Relaxed structures from a DFT study of Ni on S's site in free-standing monolayer 2H-MoS2

They can include metastable forms and reference structures, such as a clean host or a free molecule. Learned potentials proposed many of the starting structures, and made any amorphous part.

A slab (Mo36NiS71, charge +2, net moment 2 μB), relaxed in r2SCAN+rVV10:
108
Lattice="19.0338 0 0 -9.5169 16.4837 0 0 0 19" pbc="T T F"
S -0.01 1.833 7.798
S 3.185 1.847 7.837
S 15.857 1.853 7.847
S -1.606 4.589 7.836
S 1.6 4.593 7.837
S -7.939 15.558 7.837
S 7.94 15.563 7.847
S 6.345 1.848 7.907
S 9.517 1.846 7.921
S 12.69 1.848 7.91
S 4.762 4.588 7.907
S 7.93 4.589 7.924
S 11.099 4.588 7.923
S 14.267 4.588 7.904
S -3.182 7.331 7.901
S -0.002 7.343 7.884
S 3.18 7.33 7.906
S 6.346 7.331 7.924
S 9.514 7.332 7.928
S 12.683 7.332 7.919
S -4.765 10.077 7.913
S -1.59 10.082 7.904
S 1.591 10.081 7.908
S 4.764 10.077 7.92
S 7.931 10.076 7.923
S 11.099 10.076 7.919
S -6.352 12.821 7.901
S -3.174 12.825 7.904
S 0.002 12.83 7.91
S 3.178 12.828 7.912
S 6.352 12.825 7.91
S 9.515 12.82 7.904
S -4.752 15.57 7.885
S -1.584 15.58 7.908
S 1.588 15.581 7.912
S 4.761 15.577 7.898
Mo 1.553 2.736 9.338
Mo 0.011 0.029 9.363
Mo 3.145 0.016 9.403
Mo 15.895 0.027 9.417
Mo -1.561 2.755 9.363
Mo 4.737 2.752 9.449
Mo -3.166 5.49 9.446
Mo -0.006 5.475 9.402
Mo 3.159 5.486 9.449
Mo -1.589 8.241 9.449
Mo -7.939 13.755 9.446
Mo 6.336 0.012 9.453
Mo 9.517 0.011 9.468
Mo 12.7 0.015 9.46
Mo 7.924 2.756 9.474
Mo 11.108 2.757 9.474
Mo 14.295 2.757 9.452
Mo 6.339 5.499 9.476
Mo 9.515 5.501 9.481
Mo 12.691 5.501 9.472
Mo -4.759 8.245 9.467
Mo 1.586 8.24 9.453
Mo 4.756 8.243 9.474
Mo 7.929 8.248 9.481
Mo 11.102 8.249 9.478
Mo -6.349 10.999 9.467
Mo -3.175 10.995 9.461
Mo 0 10.993 9.459
Mo 3.175 10.996 9.467
Mo 6.349 11 9.474
Mo 9.516 10.998 9.472
Mo -4.767 13.746 9.45
Mo -1.59 13.746 9.46
Mo 1.591 13.747 9.464
Mo 4.77 13.75 9.46
Mo 7.942 13.759 9.452
S 3.081 1.824 10.957
S 6.319 1.836 11.013
S 9.516 1.838 11.025
S 12.713 1.841 11.016
S 15.948 1.842 10.969
S -1.546 4.528 10.965
S 1.528 4.516 10.957
S 4.737 4.574 11.014
S 7.923 4.583 11.032
S 11.108 4.584 11.031
S 14.29 4.581 11.012
S -3.163 7.317 11.008
S -0.004 7.299 10.985
S 3.157 7.313 11.013
S 6.337 7.329 11.032
S 9.516 7.333 11.035
S 12.694 7.332 11.027
S -4.758 10.081 11.019
S -1.587 10.071 11.01
S 1.583 10.07 11.012
S 4.757 10.08 11.025
S 7.931 10.086 11.031
S 11.104 10.086 11.027
S -6.354 12.845 11.009
S -3.181 12.833 11.01
S -0.001 12.828 11.012
S 3.181 12.834 11.016
S 6.358 12.848 11.016
S 9.519 12.843 11.012
S -7.962 15.639 10.965
S -4.791 15.59 10.986
S -1.597 15.578 11.013
S 1.596 15.58 11.016
S 4.794 15.596 10.995
S 7.976 15.648 10.969
Ni 0.09 1.891 11.202

A slab (Mo36NiS71, charge +2, net moment 2 μB), relaxed in r2SCAN+rVV10:
108
Lattice="19.0338 0 0 -9.5169 16.4837 0 0 0 19" pbc="T T F"
S -0.012 1.825 7.796
S 3.185 1.839 7.835
S 15.857 1.846 7.846
S -1.606 4.578 7.836
S 1.599 4.586 7.835
S -7.939 15.549 7.834
S 7.939 15.555 7.844
S 6.344 1.84 7.904
S 9.515 1.838 7.918
S 12.689 1.84 7.907
S 4.761 4.581 7.904
S 7.929 4.581 7.921
S 11.098 4.581 7.92
S 14.267 4.581 7.902
S -3.182 7.323 7.899
S -0.003 7.334 7.883
S 3.179 7.322 7.904
S 6.345 7.324 7.921
S 9.513 7.324 7.925
S 12.682 7.324 7.917
S -4.766 10.069 7.911
S -1.59 10.073 7.902
S 1.591 10.073 7.906
S 4.764 10.07 7.918
S 7.93 10.069 7.921
S 11.098 10.068 7.917
S -6.352 12.813 7.899
S -3.174 12.817 7.902
S 0.001 12.822 7.908
S 3.177 12.82 7.91
S 6.352 12.817 7.908
S 9.513 12.812 7.902
S -4.752 15.562 7.883
S -1.585 15.572 7.906
S 1.587 15.573 7.909
S 4.76 15.569 7.896
Mo 1.553 2.728 9.335
Mo 0.011 0.02 9.359
Mo 3.145 0.008 9.4
Mo 15.894 0.019 9.415
Mo -1.56 2.745 9.364
Mo 4.737 2.744 9.447
Mo 14.293 2.749 9.45
Mo -3.167 5.481 9.444
Mo -0.007 5.466 9.401
Mo 3.159 5.478 9.447
Mo -1.59 8.233 9.448
Mo -4.768 13.738 9.448
Mo 11.095 13.747 9.444
Mo 6.335 0.004 9.451
Mo 9.516 0.003 9.465
Mo 12.699 0.007 9.457
Mo 7.923 2.748 9.471
Mo 11.107 2.749 9.471
Mo 6.338 5.491 9.473
Mo 9.514 5.493 9.479
Mo 12.69 5.493 9.469
Mo 1.585 8.232 9.451
Mo 4.755 8.235 9.471
Mo 7.928 8.24 9.479
Mo 11.101 8.241 9.476
Mo 14.274 8.236 9.465
Mo -3.176 10.987 9.459
Mo -0.001 10.985 9.457
Mo 3.174 10.988 9.465
Mo 6.348 10.992 9.472
Mo 9.516 10.991 9.47
Mo 12.684 10.99 9.465
Mo -1.591 13.738 9.457
Mo 1.59 13.739 9.461
Mo 4.769 13.742 9.457
Mo 7.941 13.752 9.45
S 3.081 1.816 10.955
S 6.318 1.829 11.011
S 9.515 1.83 11.022
S 12.712 1.833 11.013
S 15.944 1.834 10.967
S -1.547 4.521 10.964
S 1.527 4.508 10.955
S 4.737 4.567 11.011
S 7.923 4.575 11.03
S 11.107 4.576 11.028
S 14.289 4.573 11.01
S -3.164 7.309 11.006
S -0.005 7.291 10.983
S 3.156 7.305 11.011
S 6.337 7.321 11.03
S 9.516 7.325 11.032
S 12.693 7.324 11.025
S -4.759 10.073 11.016
S -1.587 10.063 11.008
S 1.582 10.062 11.01
S 4.756 10.073 11.023
S 7.931 10.078 11.029
S 11.103 10.078 11.025
S -6.355 12.836 11.007
S -3.182 12.825 11.008
S -0.002 12.82 11.01
S 3.18 12.827 11.013
S 6.357 12.84 11.013
S 9.519 12.836 11.01
S -7.963 15.632 10.963
S -4.792 15.582 10.983
S -1.598 15.57 11.01
S 1.595 15.572 11.013
S 4.793 15.588 10.992
S 7.976 15.642 10.967
Ni 0.104 1.873 11.204

A slab (Mo36NiS71, charge +1, net moment 1 μB), relaxed in r2SCAN+rVV10:
108
Lattice="19.0338 0 0 -9.5169 16.4837 0 0 0 19" pbc="T T F"
S 0 1.844 7.804
S 3.188 1.847 7.845
S 15.85 1.849 7.848
S -7.927 15.549 7.847
S 7.928 15.55 7.844
S 6.351 1.84 7.911
S 9.518 1.838 7.922
S 12.686 1.841 7.911
S -1.602 4.578 7.858
S 1.602 4.581 7.854
S 4.767 4.586 7.913
S 7.935 4.585 7.928
S 11.101 4.585 7.928
S 14.268 4.586 7.914
S -3.179 7.323 7.92
S 0 7.326 7.908
S 3.18 7.323 7.918
S 6.349 7.329 7.931
S 9.518 7.329 7.936
S 12.686 7.329 7.932
S -4.763 10.069 7.93
S -1.589 10.07 7.921
S 1.589 10.07 7.921
S 4.763 10.069 7.928
S 7.934 10.071 7.932
S 11.102 10.071 7.933
S -6.349 12.813 7.917
S -3.173 12.815 7.918
S 0 12.817 7.919
S 3.173 12.815 7.916
S 6.35 12.813 7.915
S 9.518 12.814 7.916
S -4.746 15.563 7.896
S -1.582 15.569 7.914
S 1.583 15.569 7.913
S 4.747 15.563 7.894
Mo 0 0.036 9.342
Mo 3.154 0.018 9.412
Mo 15.881 0.018 9.412
Mo -1.57 2.727 9.374
Mo 1.575 2.729 9.368
Mo 0 5.458 9.427
Mo 6.342 0.006 9.462
Mo 9.517 0.002 9.473
Mo 12.693 0.006 9.461
Mo 4.746 2.748 9.456
Mo 7.928 2.75 9.479
Mo 11.107 2.75 9.479
Mo 14.289 2.748 9.457
Mo -3.165 5.478 9.463
Mo 3.165 5.478 9.461
Mo 6.344 5.494 9.483
Mo 9.518 5.496 9.489
Mo 12.691 5.494 9.484
Mo -4.757 8.237 9.486
Mo -1.587 8.23 9.471
Mo 1.587 8.23 9.471
Mo 4.758 8.237 9.485
Mo 7.931 8.243 9.492
Mo 11.103 8.243 9.493
Mo -6.348 10.993 9.486
Mo -3.173 10.987 9.48
Mo 0 10.984 9.476
Mo 3.174 10.987 9.479
Mo 6.348 10.993 9.484
Mo 9.517 10.994 9.486
Mo -4.765 13.74 9.465
Mo -1.588 13.737 9.472
Mo 1.589 13.737 9.471
Mo 4.765 13.74 9.463
Mo -7.937 13.754 9.459
Mo 7.937 13.754 9.457
S 3.101 1.828 10.975
S 6.328 1.832 11.022
S 9.518 1.831 11.033
S 12.708 1.831 11.022
S 15.933 1.826 10.976
S -1.546 4.504 10.98
S 1.547 4.503 10.978
S 4.748 4.57 11.024
S 7.928 4.576 11.041
S 11.107 4.575 11.042
S 14.287 4.57 11.025
S -3.162 7.306 11.03
S 0.001 7.287 11.008
S 3.163 7.305 11.028
S 6.341 7.323 11.044
S 9.517 7.326 11.049
S 12.693 7.323 11.045
S -4.757 10.074 11.04
S -1.584 10.063 11.031
S 1.585 10.063 11.03
S 4.758 10.074 11.038
S 7.931 10.08 11.045
S 11.103 10.08 11.046
S -6.354 12.842 11.026
S -3.178 12.827 11.028
S 0.001 12.821 11.028
S 3.179 12.827 11.026
S 6.354 12.842 11.024
S 9.517 12.843 11.025
S -4.785 15.588 10.997
S -1.593 15.572 11.025
S 1.594 15.572 11.024
S 4.785 15.587 10.996
S -7.963 15.655 10.966
S 7.962 15.651 10.963
Ni 0.023 1.717 11.196

A slab (Mo36NiS71, charge +1, net moment 3 μB), relaxed in r2SCAN+rVV10:
108
Lattice="19.0338 0 0 -9.5169 16.4837 0 0 0 19" pbc="T T F"
S 3.237 1.821 7.858
S 6.371 1.834 7.931
S 9.517 1.836 7.944
S 12.664 1.834 7.931
S 15.798 1.821 7.857
S 0.001 1.853 7.863
S -1.593 4.609 7.89
S 1.594 4.609 7.891
S 4.774 4.597 7.935
S 14.261 4.597 7.934
S 0.001 7.344 7.949
S -7.94 15.569 7.913
S -4.737 15.554 7.929
S -1.576 15.561 7.944
S 1.577 15.561 7.944
S 4.738 15.554 7.929
S 7.941 15.568 7.913
S 7.939 4.593 7.951
S 11.096 4.593 7.951
S -3.183 7.337 7.953
S 3.184 7.337 7.953
S 6.352 7.344 7.964
S 9.517 7.346 7.968
S 12.683 7.344 7.964
S -4.765 10.083 7.97
S -1.588 10.076 7.963
S 1.589 10.076 7.963
S 4.766 10.083 7.97
S 7.936 10.089 7.976
S 11.098 10.089 7.976
S -6.352 12.826 7.964
S -3.171 12.814 7.958
S 0.001 12.815 7.958
S 3.172 12.813 7.957
S 6.353 12.826 7.964
S 9.517 12.834 7.97
Mo 0 0.075 9.433
Mo 1.655 2.712 9.367
Mo 17.38 2.712 9.367
Mo 3.176 0.015 9.452
Mo 6.355 0.003 9.489
Mo 9.517 0.004 9.501
Mo 12.68 0.003 9.489
Mo 15.859 0.015 9.452
Mo 4.772 2.751 9.469
Mo 7.935 2.753 9.5
Mo 11.1 2.753 9.5
Mo 14.262 2.751 9.469
Mo -3.167 5.485 9.484
Mo 0.001 5.485 9.464
Mo 3.168 5.484 9.484
Mo 6.351 5.501 9.505
Mo 9.517 5.507 9.514
Mo 12.684 5.501 9.505
Mo -4.76 8.248 9.52
Mo -1.591 8.236 9.51
Mo 1.592 8.236 9.51
Mo 4.761 8.248 9.52
Mo 7.932 8.254 9.527
Mo 11.103 8.254 9.527
Mo -6.349 11.002 9.528
Mo -3.171 10.99 9.521
Mo 0.001 10.988 9.518
Mo 3.172 10.99 9.521
Mo 6.351 11.002 9.528
Mo 9.517 11.011 9.533
Mo -4.757 13.743 9.506
Mo -1.586 13.736 9.509
Mo 1.587 13.736 9.509
Mo 4.758 13.743 9.506
Mo -7.933 13.768 9.512
Mo 7.934 13.767 9.512
S 3.152 1.828 11.005
S 6.341 1.836 11.042
S 12.694 1.836 11.042
S 15.883 1.828 11.005
S -1.561 4.492 10.997
S 1.562 4.492 10.997
S 4.756 4.571 11.04
S 14.279 4.571 11.04
S 0 7.298 11.045
S -4.766 15.589 11.033
S 4.767 15.589 11.033
S -7.948 15.667 11.018
S 7.949 15.666 11.018
S 9.517 1.835 11.057
Ni -0.001 1.968 11.143
S 7.931 4.58 11.062
S 11.104 4.58 11.062
S -3.168 7.304 11.06
S 3.17 7.304 11.06
S 6.344 7.325 11.074
S 9.517 7.332 11.08
S 12.691 7.325 11.074
S -4.758 10.079 11.079
S -1.585 10.066 11.072
S 1.586 10.066 11.072
S 4.759 10.079 11.079
S 7.932 10.087 11.086
S 11.103 10.087 11.086
S -3.173 12.829 11.068
S 0.001 12.824 11.068
S 3.174 12.829 11.068
S -6.348 12.851 11.07
S 6.349 12.851 11.07
S 9.517 12.859 11.075
S -1.587 15.575 11.056
S 1.588 15.575 11.056

A slab (Mo36NiS71), relaxed in r2SCAN+rVV10:
108
Lattice="19.0338 0 0 -9.5169 16.4837 0 0 0 19" pbc="T T F"
S 0 1.831 7.882
S 3.191 1.836 7.909
S 15.845 1.836 7.911
S -1.6 4.59 7.911
S 1.599 4.592 7.91
S -7.926 15.549 7.911
S 7.926 15.549 7.91
S 6.35 1.835 7.98
S 9.517 1.834 7.994
S 12.684 1.835 7.98
S 4.765 4.582 7.977
S 7.933 4.58 7.997
S 11.101 4.58 7.997
S 14.269 4.582 7.977
S -3.179 7.328 7.98
S 0 7.337 7.965
S 3.178 7.328 7.98
S 6.347 7.327 7.997
S 9.517 7.326 8.003
S 12.686 7.327 7.997
S -4.761 10.071 7.995
S -1.588 10.076 7.986
S 1.588 10.076 7.986
S 4.761 10.071 7.994
S 7.931 10.07 7.997
S 11.102 10.07 7.997
S -6.345 12.813 7.98
S -3.171 12.817 7.986
S 0 12.82 7.989
S 3.171 12.817 7.985
S 6.346 12.813 7.98
S 9.517 12.813 7.977
S -4.748 15.561 7.964
S -1.582 15.568 7.985
S 1.583 15.568 7.985
S 4.749 15.562 7.965
Mo 0.001 0.012 9.426
Mo -1.574 2.74 9.428
Mo 1.576 2.741 9.424
Mo 3.154 0.01 9.484
Mo 6.34 0.002 9.532
Mo 9.517 0 9.545
Mo 12.694 0.002 9.532
Mo 15.88 0.01 9.485
Mo 4.744 2.744 9.519
Mo 7.927 2.746 9.548
Mo 11.108 2.746 9.548
Mo 14.29 2.744 9.52
Mo -3.163 5.483 9.52
Mo 0 5.473 9.485
Mo 3.162 5.483 9.519
Mo 6.341 5.492 9.548
Mo 12.693 5.492 9.548
Mo -4.756 8.238 9.549
Mo -1.586 8.236 9.532
Mo 1.586 8.236 9.532
Mo 4.756 8.238 9.549
Mo -6.346 10.993 9.549
Mo -3.173 10.988 9.546
Mo 0 10.987 9.543
Mo 3.173 10.989 9.545
Mo 6.347 10.993 9.548
Mo 9.517 10.993 9.548
Mo -7.935 13.75 9.52
Mo -4.763 13.738 9.532
Mo -1.588 13.737 9.543
Mo 1.588 13.737 9.543
Mo 4.763 13.739 9.532
Mo 7.936 13.75 9.519
Mo 9.517 5.493 9.557
Mo 7.93 8.242 9.557
Mo 11.104 8.242 9.557
S 3.09 1.828 11.036
S 15.943 1.828 11.037
S -1.543 4.509 11.037
S 1.542 4.508 11.036
S -7.969 15.641 11.037
S 7.97 15.64 11.036
Ni 0.007 1.829 11.118
S 6.321 1.83 11.09
S 9.517 1.829 11.103
S 12.713 1.83 11.09
S 4.739 4.567 11.085
S 7.924 4.574 11.108
S 11.109 4.574 11.108
S 14.295 4.567 11.085
S -3.16 7.306 11.09
S 0 7.293 11.068
S 3.16 7.306 11.09
S 6.338 7.322 11.108
S 9.517 7.325 11.114
S 12.696 7.322 11.108
S -4.757 10.073 11.104
S -1.585 10.064 11.096
S 1.585 10.064 11.096
S 4.757 10.074 11.103
S 7.931 10.08 11.108
S 11.103 10.08 11.108
S -6.356 12.841 11.09
S -3.179 12.826 11.096
S 0 12.82 11.098
S 3.179 12.826 11.096
S 6.356 12.841 11.09
S 9.517 12.843 11.085
S -4.786 15.584 11.068
S -1.594 15.571 11.096
S 1.595 15.571 11.096
S 4.787 15.583 11.068

A slab (Mo36NiS71, net moment 2 μB), relaxed in r2SCAN+rVV10:
108
Lattice="19.0338 0 0 -9.5169 16.4837 0 0 0 19" pbc="T T F"
S 0 1.831 7.842
S 3.217 1.819 7.85
S 6.361 1.83 7.927
S 9.517 1.831 7.941
S 12.674 1.83 7.927
S 15.819 1.82 7.851
S -1.595 4.606 7.87
S 1.595 4.606 7.871
S 4.769 4.585 7.927
S 7.935 4.583 7.946
S 11.099 4.583 7.946
S 14.265 4.585 7.927
S -3.181 7.331 7.937
S 0 7.34 7.927
S 3.181 7.33 7.938
S -1.589 10.074 7.946
S 1.59 10.074 7.946
S -6.352 12.819 7.947
S -3.172 12.813 7.944
S 0.001 12.814 7.945
S 3.173 12.813 7.945
S 6.353 12.82 7.948
S -7.941 15.56 7.894
S -4.745 15.554 7.92
S -1.58 15.561 7.937
S 1.582 15.561 7.937
S 4.748 15.555 7.921
S 7.943 15.561 7.895
S 6.35 7.332 7.953
S 9.517 7.332 7.959
S 12.684 7.332 7.953
S -4.764 10.075 7.955
S 4.765 10.075 7.956
S 7.934 10.077 7.961
S 11.1 10.077 7.961
S 9.517 12.822 7.951
Mo 0.002 0.043 9.425
Mo 3.165 0.008 9.445
Mo 15.87 0.01 9.446
Mo 1.621 2.721 9.357
Mo 17.413 2.724 9.358
Mo -0.001 5.477 9.445
Mo 6.346 -0.001 9.483
Mo 12.689 0 9.483
Mo 4.757 2.739 9.465
Mo 7.931 2.746 9.496
Mo 11.104 2.746 9.496
Mo 14.277 2.739 9.465
Mo 3.168 5.482 9.473
Mo 6.345 5.493 9.499
Mo 9.517 5.495 9.508
Mo 12.689 5.493 9.498
Mo 15.866 5.483 9.472
Mo -4.758 8.239 9.507
Mo -1.587 8.235 9.493
Mo 1.588 8.235 9.493
Mo 4.759 8.239 9.507
Mo 7.931 8.245 9.516
Mo 11.103 8.245 9.515
Mo -6.348 10.996 9.512
Mo -3.173 10.987 9.506
Mo 0 10.984 9.502
Mo 3.174 10.987 9.506
Mo 6.348 10.996 9.513
Mo 9.517 10.998 9.516
Mo -4.76 13.737 9.493
Mo -1.586 13.734 9.498
Mo 1.588 13.734 9.498
Mo 4.761 13.738 9.494
Mo -7.937 13.757 9.495
Mo 7.938 13.757 9.495
Mo 0.001 16.481 9.495
S 3.121 1.82 10.997
S 6.33 1.829 11.039
S 12.705 1.829 11.039
S 15.914 1.823 10.997
S -1.553 4.497 10.986
S 1.552 4.497 10.985
S 4.746 4.562 11.033
S 14.288 4.563 11.033
S -3.163 7.302 11.047
S 0 7.293 11.028
S 3.163 7.302 11.048
S -7.954 15.646 11.012
S -4.776 15.581 11.026
S -1.591 15.569 11.048
S 1.592 15.57 11.048
S 4.777 15.582 11.027
S 7.957 15.647 11.012
S 9.517 1.828 11.052
S 7.927 4.573 11.058
S 11.108 4.573 11.057
S 6.34 7.319 11.064
S 9.517 7.324 11.069
S 12.694 7.319 11.063
S -4.757 10.073 11.064
S -1.585 10.063 11.056
S 1.585 10.063 11.057
S 4.758 10.073 11.064
S 7.931 10.08 11.072
S 11.104 10.08 11.072
S -6.351 12.842 11.056
S -3.175 12.824 11.055
S 0 12.819 11.055
S 3.176 12.825 11.055
S 6.352 12.843 11.056
S 9.517 12.845 11.059
Ni 0.003 1.975 11.158

A slab (Mo36NiS71, charge +1, net moment 1 μB), relaxed in HSE06:
108
Lattice="18.902 0 0 -9.451 16.3696 0 0 0 19" pbc="T T F"
S 0.001 1.822 7.747
S 3.157 1.837 7.778
S 6.302 1.828 7.836
S 9.451 1.825 7.846
S 12.601 1.828 7.836
S 15.746 1.837 7.779
S -1.592 4.54 7.784
S 1.592 4.541 7.782
S 4.732 4.551 7.839
S 14.171 4.551 7.839
S -3.157 7.27 7.84
S 0 7.274 7.827
S 3.158 7.27 7.839
S -4.731 10 7.849
S -1.579 10 7.839
S 1.579 10 7.839
S 4.731 10 7.848
S -6.309 12.728 7.839
S -3.153 12.728 7.838
S 0 12.73 7.838
S 3.153 12.728 7.837
S 6.309 12.727 7.838
S 9.452 12.726 7.84
S -7.888 15.447 7.779
S 7.888 15.447 7.779
S -4.722 15.458 7.822
S -1.574 15.463 7.836
S 1.574 15.463 7.836
S 4.723 15.459 7.821
S 7.878 4.551 7.851
S 11.025 4.551 7.851
S 6.305 7.276 7.852
S 9.451 7.276 7.856
S 12.598 7.276 7.852
S 7.879 10.001 7.852
S 11.024 10.001 7.853
Mo 0 0.032 9.287
Mo 3.123 0.018 9.336
Mo 15.779 0.018 9.336
Mo -1.555 2.71 9.296
Mo 1.558 2.711 9.294
Mo 0 5.419 9.341
Mo 6.294 0.005 9.378
Mo 9.451 0.002 9.387
Mo 12.608 0.005 9.377
Mo 4.711 2.729 9.376
Mo 7.872 2.73 9.394
Mo 11.031 2.73 9.394
Mo 14.192 2.729 9.377
Mo -3.143 5.44 9.379
Mo 3.144 5.441 9.378
Mo 6.3 5.456 9.397
Mo 9.451 5.457 9.403
Mo 12.603 5.455 9.398
Mo -1.576 8.174 9.381
Mo 1.576 8.174 9.381
Mo 4.725 8.179 9.396
Mo 7.876 8.185 9.404
Mo 11.027 8.185 9.404
Mo 14.178 8.179 9.397
Mo -6.305 10.917 9.397
Mo -3.152 10.911 9.39
Mo 0 10.908 9.385
Mo 3.152 10.911 9.389
Mo 6.305 10.916 9.396
Mo 9.451 10.916 9.399
Mo -4.734 13.645 9.379
Mo -1.578 13.643 9.384
Mo 1.578 13.643 9.384
Mo 4.734 13.645 9.378
Mo -7.885 13.657 9.379
Mo 7.885 13.656 9.378
S 3.08 1.813 10.889
S 6.283 1.817 10.931
S 9.451 1.817 10.939
S 12.619 1.817 10.931
S 15.823 1.812 10.89
S -1.535 4.481 10.892
S 1.536 4.482 10.89
S 4.716 4.54 10.933
S 7.873 4.544 10.948
S 11.03 4.544 10.948
S 14.187 4.539 10.934
S 0 7.239 10.91
S -3.14 7.258 10.934
S 3.141 7.258 10.933
S 6.297 7.273 10.949
S 12.606 7.273 10.949
S -4.724 10.004 10.942
S -1.573 9.994 10.932
S 1.574 9.994 10.932
S 4.724 10.004 10.941
S 7.875 10.009 10.949
S 11.027 10.009 10.95
S -6.309 12.75 10.933
S -3.157 12.738 10.931
S 0 12.732 10.93
S 3.157 12.738 10.93
S 6.309 12.75 10.932
S 9.451 12.747 10.935
S -7.907 15.534 10.888
S -4.754 15.478 10.906
S -1.583 15.463 10.93
S 1.583 15.463 10.93
S 4.754 15.478 10.906
S 7.907 15.531 10.886
S 9.451 7.275 10.953
Ni 0.011 1.782 11.253

A slab (Mo36NiS71), relaxed in HSE06:
108
Lattice="18.902 0 0 -9.451 16.3696 0 0 0 19" pbc="T T F"
S 0 1.819 7.868
S 3.165 1.825 7.891
S 15.738 1.825 7.891
S -1.588 4.556 7.891
S 1.588 4.557 7.891
S 0 7.285 7.94
S -7.873 15.444 7.891
S 7.875 15.444 7.891
S -4.717 15.455 7.94
S 4.718 15.455 7.94
S 6.305 1.823 7.955
S 9.451 1.822 7.967
S 12.597 1.823 7.954
S 7.877 4.549 7.97
S 11.024 4.549 7.97
S 4.731 4.55 7.953
S 14.171 4.55 7.953
S -3.156 7.276 7.954
S 3.156 7.277 7.955
S 6.303 7.276 7.97
S 9.451 7.275 7.975
S 12.599 7.276 7.97
S -4.728 10.002 7.967
S -1.577 10.006 7.959
S 1.578 10.006 7.958
S 4.729 10.002 7.967
S 7.877 10.001 7.97
S 11.025 10.001 7.97
S -6.302 12.726 7.955
S -3.149 12.729 7.959
S 0 12.732 7.961
S 3.15 12.729 7.958
S 6.303 12.726 7.954
S 9.451 12.726 7.953
S -1.572 15.461 7.959
S 1.572 15.461 7.958
Mo 0.001 0.014 9.402
Mo -1.563 2.721 9.402
Mo 1.563 2.721 9.401
Mo 3.132 0.011 9.454
Mo 6.296 0.003 9.498
Mo 9.451 0 9.51
Mo 12.606 0.003 9.497
Mo 15.771 0.011 9.454
Mo 4.711 2.726 9.488
Mo 7.871 2.728 9.514
Mo 11.031 2.728 9.513
Mo 14.191 2.726 9.487
Mo -3.141 5.445 9.488
Mo 0 5.435 9.454
Mo 3.141 5.445 9.488
Mo 6.297 5.454 9.514
Mo 9.451 5.455 9.521
Mo 12.605 5.454 9.513
Mo -4.723 8.181 9.513
Mo -1.575 8.179 9.498
Mo 1.575 8.179 9.498
Mo 4.723 8.181 9.513
Mo 7.875 8.185 9.521
Mo 11.027 8.185 9.521
Mo -6.303 10.917 9.514
Mo -3.151 10.912 9.51
Mo 0 10.911 9.507
Mo 3.151 10.913 9.51
Mo 6.303 10.917 9.513
Mo 9.451 10.917 9.514
Mo -4.73 13.644 9.498
Mo -1.577 13.642 9.507
Mo 1.577 13.642 9.507
Mo 4.731 13.644 9.498
Mo -7.881 13.655 9.488
Mo 7.881 13.655 9.488
S 3.073 1.815 10.999
S 6.279 1.818 11.048
S 12.623 1.818 11.047
S 15.829 1.815 10.999
S -1.533 4.483 10.999
S 1.533 4.482 10.999
S 4.707 4.537 11.045
S 14.194 4.537 11.044
S 0 7.245 11.026
S -3.139 7.257 11.048
S 3.139 7.257 11.048
S -6.31 12.751 11.048
S 6.311 12.751 11.048
S 9.451 12.752 11.045
S -7.911 15.529 11
S -4.752 15.475 11.027
S 4.752 15.475 11.026
S 7.912 15.529 10.999
Ni 0.005 1.818 11.132
S 9.451 1.817 11.059
S 7.87 4.543 11.064
S 11.032 4.543 11.064
S 6.295 7.272 11.064
S 9.451 7.275 11.069
S 12.607 7.272 11.064
S -4.724 10.004 11.059
S -1.574 9.995 11.052
S 1.574 9.995 11.052
S 4.724 10.004 11.059
S 7.876 10.01 11.064
S 11.026 10.01 11.064
S -3.156 12.737 11.052
S 0 12.732 11.053
S 3.157 12.737 11.052
S -1.583 15.463 11.052
S 1.583 15.463 11.052
